Relaxed surfaces of Co7Al3 (C2/m)

Miller indices refer to the conventional cell with roughly a = 11.9 Å, b = 4.0 Å, c = 4.9 Å, beta = 104.6°. A slab's termination, or an adsorbate's site, needn't be the most stable one. Unless it was free, the lattice is the bulk crystal's, which may come from another functional.

A (010) slab (18 Al and 42 Co atoms, net moment 64.7 μB), relaxed in r2SCAN:
60
Lattice="4.9106 0 0 1.635 11.5969 0 0 0 24.05" pbc="T T F"
Al 0.78 2.376 6.937
Al 5.765 9.221 6.937
Al 2.455 0 6.954
Co 3.264 2.363 7.045
Co 1.661 4.706 6.995
Co 4.884 6.891 6.995
Co 3.281 9.234 7.045
Co 0 0 7.116
Co 4.101 4.627 7.16
Co 2.445 6.97 7.16
Co 1.597 1.134 8.991
Co 4.057 1.183 8.979
Al 2.422 3.476 9.008
Al 0.817 5.798 9.002
Al 4.123 8.121 9.008
Co 2.488 10.414 8.979
Co 4.948 10.463 8.991
Co 4.86 3.469 9.059
Co 3.273 5.798 9.086
Co 1.686 8.128 9.059
Co 0 0 10.998
Al 2.455 0 10.991
Al 0.82 2.324 11.027
Co 3.298 2.32 11.016
Co 1.649 4.673 11.028
Co 4.897 6.924 11.028
Co 3.248 9.277 11.016
Al 5.725 9.273 11.027
Co 4.1 4.632 11.052
Co 2.445 6.965 11.052
Co 1.624 1.125 13.022
Co 4.083 1.167 12.998
Al 2.452 3.475 13.023
Co 4.886 3.478 13.034
Co 1.66 8.119 13.034
Al 4.093 8.122 13.023
Co 2.463 10.43 12.998
Co 4.922 10.472 13.022
Al 0.817 5.798 13.059
Co 3.273 5.798 13.052
Co 0 0 14.964
Al 2.455 0 15.048
Al 0.85 2.322 15.042
Co 3.324 2.33 14.991
Co 3.222 9.267 14.991
Al 5.695 9.275 15.042
Co 4.126 4.615 15.071
Co 1.676 4.665 15.059
Co 4.87 6.932 15.059
Co 2.419 6.982 15.071
Co 4.083 1.172 16.89
Co 3.273 5.798 16.934
Co 2.463 10.425 16.89
Co 4.919 3.435 17.005
Co 1.626 8.162 17.005
Co 1.612 1.093 17.055
Al 2.492 3.423 17.113
Al 0.817 5.798 17.096
Al 4.053 8.174 17.113
Co 4.934 10.504 17.055

A (31-2) slab (18 Al and 42 Co atoms, net moment 63.4 μB), relaxed in r2SCAN:
60
Lattice="6.9539 0 0 2.3282 8.1915 0 0 0 24.0858" pbc="T T F"
Al 5.769 0.815 6.933
Al 1.181 4.054 6.937
Al 5.775 5.786 6.949
Co 3.411 0.065 7.041
Co 1.188 1.579 7.077
Co 5.78 3.291 7.089
Co 3.467 4.923 7.102
Co 8.171 6.525 7.077
Co 3.479 2.469 7.176
Co 3.503 7.38 7.166
Al 2.336 0.834 9.046
Co 6.969 2.468 8.968
Co 2.282 3.315 9.036
Al 4.64 4.091 9.041
Co 2.316 5.737 9.006
Al 6.941 7.368 9.006
Co 6.926 0.015 9.054
Co 4.708 1.634 9.072
Co 6.976 4.903 9.059
Co 4.622 6.531 9.065
Co 5.796 0.82 11.049
Co 1.115 1.632 11.028
Al 3.459 2.456 11.046
Co 5.793 3.274 11.044
Al 1.17 4.109 11.047
Co 3.518 4.928 11.048
Co 5.809 5.733 11.028
Co 8.101 6.571 11.008
Al 3.478 7.375 11.044
Co 5.819 8.183 11.063
Co 2.312 0.818 13.036
Co 4.617 1.646 13.023
Al 6.958 2.454 13.042
Co 6.918 4.901 13.038
Al 2.312 5.72 13.039
Co 4.642 6.555 13.042
Al 6.977 7.374 13.04
Co 0.038 0.006 13.058
Co 2.335 3.259 13.078
Co 4.626 4.097 13.058
Co 3.4 0.004 15.013
Al 5.771 0.803 15.04
Co 1.181 1.623 15.032
Co 5.814 3.298 15.021
Co 3.46 4.927 15.027
Al 5.795 5.739 15.045
Co 8.154 6.514 15.049
Al 3.495 2.462 15.08
Co 1.166 4.092 15.08
Co 3.467 7.361 15.118
Co 6.933 2.449 16.92
Co 6.957 7.361 16.91
Co 6.919 0.058 17.009
Co 4.697 1.572 17.045
Co 2.265 3.304 17.008
Co 6.969 4.906 16.984
Co 4.656 6.538 16.997
Al 4.661 4.043 17.137
Al 2.301 5.776 17.149
Al 2.339 0.822 17.153

A (101) slab (18 Al and 42 Co atoms, net moment 63.6 μB), relaxed in r2SCAN:
60
Lattice="4.012 0 0 0 14.1952 0 0 0 24.1154" pbc="T T F"
Al 0 4.292 6.948
Al 0 1.415 6.966
Co 2.006 8.494 7.033
Co 2.006 11.241 7.039
Al 0 12.706 6.968
Co 2.006 5.751 7.086
Co 2.006 14.192 7.066
Co 2.006 2.86 7.164
Co 0 7.108 7.202
Co 0 9.932 7.197
Co 2.006 1.396 9.016
Co 0 2.824 9.015
Co 2.006 4.28 9.021
Co 0 5.618 9.05
Al 2.006 12.768 9.003
Co 0 0.002 9.055
Al 2.006 7.076 9.074
Co 0 8.527 9.094
Al 2.006 9.923 9.052
Co 0 11.349 9.122
Co 2.006 2.831 11.002
Co 2.006 11.361 11.046
Co 2.006 14.169 11.019
Al 0 1.394 11.055
Al 0 4.221 11.055
Co 2.006 5.632 11.095
Al 0 7.077 11.067
Co 2.006 8.513 11.084
Co 0 9.934 11.074
Co 0 12.794 11.056
Co 2.006 7.075 13.042
Co 0 8.496 13.031
Al 2.006 9.932 13.048
Co 0 11.377 13.021
Al 2.006 1.42 13.061
Co 0 2.84 13.097
Co 2.006 4.216 13.059
Co 0 5.649 13.069
Al 2.006 12.788 13.06
Co 0 14.179 13.113
Co 2.006 5.661 14.994
Co 2.006 8.482 15.022
Al 0 9.933 15.041
Co 0 1.418 15.1
Co 2.006 2.812 15.06
Al 0 4.241 15.113
Al 0 7.086 15.064
Co 2.006 11.391 15.066
Co 0 12.73 15.094
Co 2.006 14.185 15.101
Co 2.006 7.077 16.919
Co 2.006 9.901 16.913
Co 0 2.817 17.049
Co 0 11.258 17.03
Co 0 14.15 16.951
Al 2.006 1.399 17.15
Al 2.006 4.303 17.147
Co 0 5.768 17.077
Co 0 8.515 17.082
Al 2.006 12.717 17.167

A (510) slab (18 Al and 42 Co atoms, net moment 62.8 μB), relaxed in r2SCAN:
60
Lattice="4.9106 0 0 -1.6378 11.5854 0 0 0 24.1163" pbc="T T F"
Al 0.821 1.18 6.96
Al 4.046 5.75 6.976
Al 0.872 8.142 6.963
Co 3.27 1.147 7.106
Co -0.014 3.468 7.059
Co 1.61 5.77 7.085
Co 3.308 8.136 7.095
Co 0.032 10.452 7.103
Co 2.438 3.446 7.173
Co 2.517 10.423 7.161
Co 0.008 0.012 9.05
Co 2.46 0.007 9.015
Al 0.802 4.623 9.029
Co 2.469 6.95 8.974
Co 1.652 2.303 9.094
Al 4.09 2.338 9.055
Co 3.236 4.66 9.086
Co 0.023 6.976 9.065
Al -0.807 9.285 9.059
Co 1.638 9.262 9.073
Co 1.636 5.802 11.04
Co 0.815 8.116 11.045
Co 3.248 8.104 11.01
Al 0.817 1.155 11.069
Co 3.242 1.171 11.064
Co 0.015 3.503 11.082
Co 2.458 3.48 11.06
Al -0.817 5.816 11.053
Co 0.037 10.439 11.062
Al 2.461 10.454 11.074
Co 3.255 4.632 13.034
Al 2.453 6.98 13.047
Al -0.829 9.267 13.043
Co 0.022 0.031 13.106
Co 2.455 0.019 13.071
Co 1.634 2.333 13.077
Al 4.087 2.32 13.063
Co 0.812 4.655 13.057
Co 0.027 6.964 13.052
Co 1.595 9.282 13.054
Co 0.034 3.475 15.031
Co 1.618 5.832 15.022
Co -0.006 10.458 15.043
Co 0.801 1.185 15.143
Co 3.247 1.159 15.052
Al 2.468 3.512 15.087
Al -0.82 5.797 15.061
Co 0.81 8.129 15.101
Co 3.262 8.123 15.067
Al 2.439 10.436 15.057
Co 0.832 4.689 16.943
Co 4.872 -0.001 17.022
Co 1.66 2.365 17.032
Co 0 6.988 17.01
Co -0.885 9.298 16.955
Co 1.6 9.269 17.013
Al 4.134 2.385 17.141
Co 3.284 4.667 17.058
Al 2.449 6.955 17.156
Al 0.76 11.579 17.153

A (100) slab (6 Al and 14 Co atoms, net moment 21.5 μB), relaxed in r2SCAN:
20
Lattice="4.012 0 0 0 4.9106 0 0 0 24.4907" pbc="T T F"
Al 0 0.903 7.058
Co 0 3.34 7.192
Co 2.006 2.434 8.123
Co 2.006 4.878 8.167
Co 0 1.66 9.374
Al 0 4.123 9.408
Co 2.006 0.806 10.469
Co 2.006 3.229 10.459
Co 0 0.04 11.684
Al 0 2.463 11.703
Co 2.006 1.593 12.807
Al 2.006 4.08 12.788
Co 0 0.826 14.021
Co 0 3.314 14.032
Al 2.006 2.419 15.083
Co 2.006 4.883 15.117
Co 0 1.665 16.324
Co 0 4.108 16.368
Co 2.006 3.203 17.299
Al 2.006 0.729 17.433

A (310) slab (12 Al and 28 Co atoms, net moment 42 μB), relaxed in r2SCAN:
40
Lattice="4.9106 0 0 -1.6378 8.3569 0 0 0 24.588" pbc="T T F"
Al 0.679 1.57 7.058
Co 3.135 1.61 7.202
Co 0.001 7.735 7.612
Co 2.458 7.7 7.713
Al 0.84 5.476 8.012
Co 3.287 5.451 8.167
Co 1.719 3.236 8.622
Co 4.17 3.255 8.617
Al 2.395 0.924 9.308
Co -0.084 0.962 9.31
Al -0.828 7.074 9.801
Co 1.647 7.056 9.842
Co 0.032 4.824 10.306
Co 2.483 4.817 10.303
Al 0.85 2.609 10.863
Co 3.297 2.587 10.876
Co 1.627 0.344 11.521
Co 4.076 0.317 11.488
Al 0.798 6.416 12.04
Co 3.222 6.437 12.028
Al -0.801 4.209 12.548
Co 1.686 4.188 12.559
Co 0.008 1.925 13.067
Co 2.47 1.951 13.1
Al -0.853 8.016 13.725
Co 1.611 8.038 13.712
Co -0.035 5.801 14.282
Co 2.425 5.808 14.285
Co 3.261 3.569 14.746
Al 0.825 3.551 14.787
Co 1.719 1.307 15.278
Al 4.151 1.344 15.28
Co 0.738 7.371 15.971
Co 3.189 7.389 15.966
Co 1.621 5.174 16.421
Al -0.843 5.149 16.576
Co 2.45 2.925 16.875
Co -0.003 2.891 16.976
Co 3.41 0.658 17.386
Al 0.956 0.698 17.53
